Relaxed surfaces of LaZnIrGeSb (P4/nmm)

Miller indices refer to the conventional cell with roughly a = 4.5 Å, c = 10.7 Å. A slab's termination, or an adsorbate's site, needn't be the most stable one. Unless it was free, the lattice is the bulk crystal's, which may come from another functional.

A (001) slab (4 Ge, 4 Ir, 4 La, 4 Sb and 4 Zn atoms), relaxed in RPBE:
20
Lattice="4.5228 0 0 0 9.0456 0 0 0 26.647" pbc="T T F"
Zn 3.392 4.509 7.825
Zn 1.131 5.741 8.185
Sb 1.131 3.268 9.491
Sb 1.131 8.043 9.511
La 3.392 1.093 10.913
La 3.392 5.702 10.931
Ir 1.131 3.395 12.139
Ir 1.131 7.912 12.167
Ge 3.392 3.383 13.293
Ge 1.131 5.646 13.301
Ge 3.392 7.922 13.346
Ge 1.131 1.14 13.354
Ir 3.392 1.127 14.508
Ir 3.392 5.657 14.479
La 1.131 3.43 15.734
La 1.131 7.867 15.716
Sb 3.392 5.526 17.136
Sb 3.392 1.254 17.156
Zn 3.392 7.828 18.462
Zn 1.131 0.014 18.822

A (001) slab with C added as an adsorbate (1 C, 8 Ge, 8 Ir, 8 La, 8 Sb and 8 Zn atoms), relaxed in RPBE with the first 28 atoms held:
41
Lattice="9.0456 0 0 0 9.0456 0 0 0 26.647" pbc="T T F"
Zn 3.392 4.509 6.575
Zn 7.915 4.509 6.575
Zn 1.131 5.741 6.935
Zn 5.653 5.741 6.935
Sb 1.131 3.268 8.241
Sb 5.653 3.268 8.241
Sb 1.131 8.043 8.261
Sb 5.653 8.043 8.261
La 3.392 1.093 9.663
La 7.915 1.093 9.663
La 3.392 5.702 9.681
La 7.915 5.702 9.681
Ir 1.131 3.395 10.889
Ir 5.653 3.395 10.889
Ir 1.131 7.912 10.917
Ir 5.653 7.912 10.917
Ge 3.392 3.383 12.043
Ge 7.915 3.383 12.043
Ge 1.131 1.14 12.104
Ge 5.653 1.14 12.104
Ge 1.131 5.646 12.051
Ge 5.653 5.646 12.051
Ge 3.392 7.922 12.096
Ge 7.915 7.922 12.096
Ir 3.392 5.657 13.229
Ir 7.915 5.657 13.229
Ir 3.392 1.127 13.258
Ir 7.915 1.127 13.258
La 5.653 3.443 14.429
La 1.131 3.405 14.503
La 1.131 7.805 14.605
La 5.653 7.859 14.56
Sb 3.57 1.29 15.885
Sb 7.737 1.29 15.885
Sb 3.513 5.476 15.866
Sb 7.794 5.476 15.866
Zn 1.131 1.041 17.045
C 1.131 8.122 17.246
Zn 3.053 7.746 17.353
Zn 8.254 7.746 17.353
Zn 5.653 7.757 18.009

A (001) slab with C added as an adsorbate (1 C, 8 Ge, 8 Ir, 8 La, 8 Sb and 8 Zn atoms), relaxed in RPBE with the first 28 atoms held:
41
Lattice="9.0456 0 0 0 9.0456 0 0 0 26.647" pbc="T T F"
Zn 3.392 4.509 6.575
Zn 7.915 4.509 6.575
Zn 1.131 5.741 6.935
Zn 5.653 5.741 6.935
Sb 1.131 3.268 8.241
Sb 5.653 3.268 8.241
Sb 1.131 8.043 8.261
Sb 5.653 8.043 8.261
La 3.392 1.093 9.663
La 7.915 1.093 9.663
La 3.392 5.702 9.681
La 7.915 5.702 9.681
Ir 1.131 3.395 10.889
Ir 5.653 3.395 10.889
Ir 1.131 7.912 10.917
Ir 5.653 7.912 10.917
Ge 3.392 3.383 12.043
Ge 7.915 3.383 12.043
Ge 1.131 1.14 12.104
Ge 5.653 1.14 12.104
Ge 1.131 5.646 12.051
Ge 5.653 5.646 12.051
Ge 3.392 7.922 12.096
Ge 7.915 7.922 12.096
Ir 3.392 5.657 13.229
Ir 7.915 5.657 13.229
Ir 3.392 1.127 13.258
Ir 7.915 1.127 13.258
La 5.654 3.477 14.451
La 5.654 7.818 14.454
La 1.131 7.868 14.513
La 1.131 3.394 14.596
Sb 3.232 1.128 15.884
Sb 8.076 1.128 15.884
Sb 3.429 5.559 15.886
Sb 7.878 5.559 15.886
C 1.131 1.509 16.449
Zn 3.205 7.719 17.528
Zn 8.103 7.719 17.528
Zn 1.131 0.121 17.945
Zn 5.654 7.787 18.342

A (001) slab with C added as an adsorbate (1 C, 8 Ge, 8 Ir, 8 La, 8 Sb and 8 Zn atoms), relaxed in RPBE with the first 28 atoms held:
41
Lattice="9.0456 0 0 0 9.0456 0 0 0 26.647" pbc="T T F"
Zn 3.392 4.509 6.575
Zn 7.915 4.509 6.575
Zn 1.131 5.741 6.935
Zn 5.653 5.741 6.935
Sb 1.131 3.268 8.241
Sb 5.653 3.268 8.241
Sb 1.131 8.043 8.261
Sb 5.653 8.043 8.261
La 3.392 1.093 9.663
La 7.915 1.093 9.663
La 3.392 5.702 9.681
La 7.915 5.702 9.681
Ir 1.131 3.395 10.889
Ir 5.653 3.395 10.889
Ir 1.131 7.912 10.917
Ir 5.653 7.912 10.917
Ge 3.392 3.383 12.043
Ge 7.915 3.383 12.043
Ge 1.131 1.14 12.104
Ge 5.653 1.14 12.104
Ge 1.131 5.646 12.051
Ge 5.653 5.646 12.051
Ge 3.392 7.922 12.096
Ge 7.915 7.922 12.096
Ir 3.392 5.657 13.229
Ir 7.915 5.657 13.229
Ir 3.392 1.127 13.258
Ir 7.915 1.127 13.258
La 5.69 3.412 14.45
La 5.732 7.854 14.403
La 1.122 3.479 14.471
La 1.118 7.843 14.467
Sb 3.262 0.996 15.937
Sb 8.136 1.235 15.91
Sb 7.93 5.581 15.896
Sb 3.346 5.78 15.893
C 2.653 7.883 16.76
Zn 5.775 0.921 16.999
Zn 7.334 7.789 17.496
Zn 4.54 7.794 17.606
Zn 0.811 7.847 17.729

A (001) slab with C added as an adsorbate (1 C, 8 Ge, 8 Ir, 8 La, 8 Sb and 8 Zn atoms), relaxed in RPBE with the first 28 atoms held:
41
Lattice="9.0456 0 0 0 9.0456 0 0 0 26.647" pbc="T T F"
Zn 3.392 4.509 6.575
Zn 7.915 4.509 6.575
Zn 1.131 5.741 6.935
Zn 5.653 5.741 6.935
Sb 1.131 3.268 8.241
Sb 5.653 3.268 8.241
Sb 1.131 8.043 8.261
Sb 5.653 8.043 8.261
La 3.392 1.093 9.663
La 7.915 1.093 9.663
La 3.392 5.702 9.681
La 7.915 5.702 9.681
Ir 1.131 3.395 10.889
Ir 5.653 3.395 10.889
Ir 1.131 7.912 10.917
Ir 5.653 7.912 10.917
Ge 3.392 3.383 12.043
Ge 7.915 3.383 12.043
Ge 1.131 1.14 12.104
Ge 5.653 1.14 12.104
Ge 1.131 5.646 12.051
Ge 5.653 5.646 12.051
Ge 3.392 7.922 12.096
Ge 7.915 7.922 12.096
Ir 3.392 5.657 13.229
Ir 7.915 5.657 13.229
Ir 3.392 1.127 13.258
Ir 7.915 1.127 13.258
La 5.778 3.407 14.435
La 5.614 7.897 14.427
La 0.976 3.407 14.518
La 1.204 7.903 14.489
Sb 3.456 5.2 15.847
Sb 3.463 1.621 15.856
Sb 7.77 5.616 15.942
Sb 7.764 1.175 15.953
Zn 1.131 0.695 17.051
Zn 1.121 6.102 17.068
C 1.886 7.918 17.052
Zn 3.82 7.91 17.32
Zn 6.393 7.917 17.358

A (001) slab (8 Ge, 8 Ir, 8 La, 8 Sb and 8 Zn atoms), relaxed in RPBE with the first 28 atoms held:
40
Lattice="9.0456 0 0 0 9.0456 0 0 0 26.647" pbc="T T F"
Zn 3.392 4.509 6.575
Zn 7.915 4.509 6.575
Zn 1.131 5.741 6.935
Zn 5.653 5.741 6.935
Sb 1.131 3.268 8.241
Sb 5.653 3.268 8.241
Sb 1.131 8.043 8.261
Sb 5.653 8.043 8.261
La 3.392 1.093 9.663
La 7.915 1.093 9.663
La 3.392 5.702 9.681
La 7.915 5.702 9.681
Ir 1.131 3.395 10.889
Ir 5.653 3.395 10.889
Ir 1.131 7.912 10.917
Ir 5.653 7.912 10.917
Ge 3.392 3.383 12.043
Ge 7.915 3.383 12.043
Ge 1.131 1.14 12.104
Ge 5.653 1.14 12.104
Ge 1.131 5.646 12.051
Ge 5.653 5.646 12.051
Ge 3.392 7.922 12.096
Ge 7.915 7.922 12.096
Ir 3.392 5.657 13.229
Ir 7.915 5.657 13.229
Ir 3.392 1.127 13.258
Ir 7.915 1.127 13.258
La 5.658 7.901 14.335
La 1.203 3.395 14.518
La 5.573 3.391 14.526
La 1.109 7.901 14.453
Sb 7.956 1.291 15.914
Sb 7.946 5.489 15.89
Sb 3.338 5.685 15.935
Sb 3.323 1.076 15.95
Zn 5.651 0.216 17.19
Zn 5.637 6.599 17.199
Zn 8.157 7.907 17.169
Zn 1.755 7.878 17.542

A (001) slab with CH3 added as an adsorbate (1 C, 8 Ge, 3 H, 8 Ir, 8 La, 8 Sb and 8 Zn atoms), relaxed in RPBE with the first 28 atoms held:
44
Lattice="9.0456 0 0 0 9.0456 0 0 0 26.647" pbc="T T F"
Zn 3.392 4.509 6.575
Zn 7.915 4.509 6.575
Zn 1.131 5.741 6.935
Zn 5.653 5.741 6.935
Sb 1.131 3.268 8.241
Sb 5.653 3.268 8.241
Sb 1.131 8.043 8.261
Sb 5.653 8.043 8.261
La 3.392 1.093 9.663
La 7.915 1.093 9.663
La 3.392 5.702 9.681
La 7.915 5.702 9.681
Ir 1.131 3.395 10.889
Ir 5.653 3.395 10.889
Ir 1.131 7.912 10.917
Ir 5.653 7.912 10.917
Ge 3.392 3.383 12.043
Ge 7.915 3.383 12.043
Ge 1.131 1.14 12.104
Ge 5.653 1.14 12.104
Ge 1.131 5.646 12.051
Ge 5.653 5.646 12.051
Ge 3.392 7.922 12.096
Ge 7.915 7.922 12.096
Ir 3.392 5.657 13.229
Ir 7.915 5.657 13.229
Ir 3.392 1.127 13.258
Ir 7.915 1.127 13.258
La 5.653 7.912 14.296
La 1.133 3.348 14.448
La 5.653 3.438 14.486
La 1.131 7.953 14.499
Sb 3.412 1.226 15.938
Sb 7.898 1.228 15.936
Sb 3.24 5.593 15.917
Sb 8.07 5.59 15.918
Zn 5.654 5.772 17.027
Zn 4.277 8.014 17.177
Zn 7.046 8.009 17.166
Zn 1.132 1.219 17.499
C 1.126 1.183 19.488
H 1.235 0.149 19.85
H 0.185 1.592 19.879
H 1.963 1.776 19.883
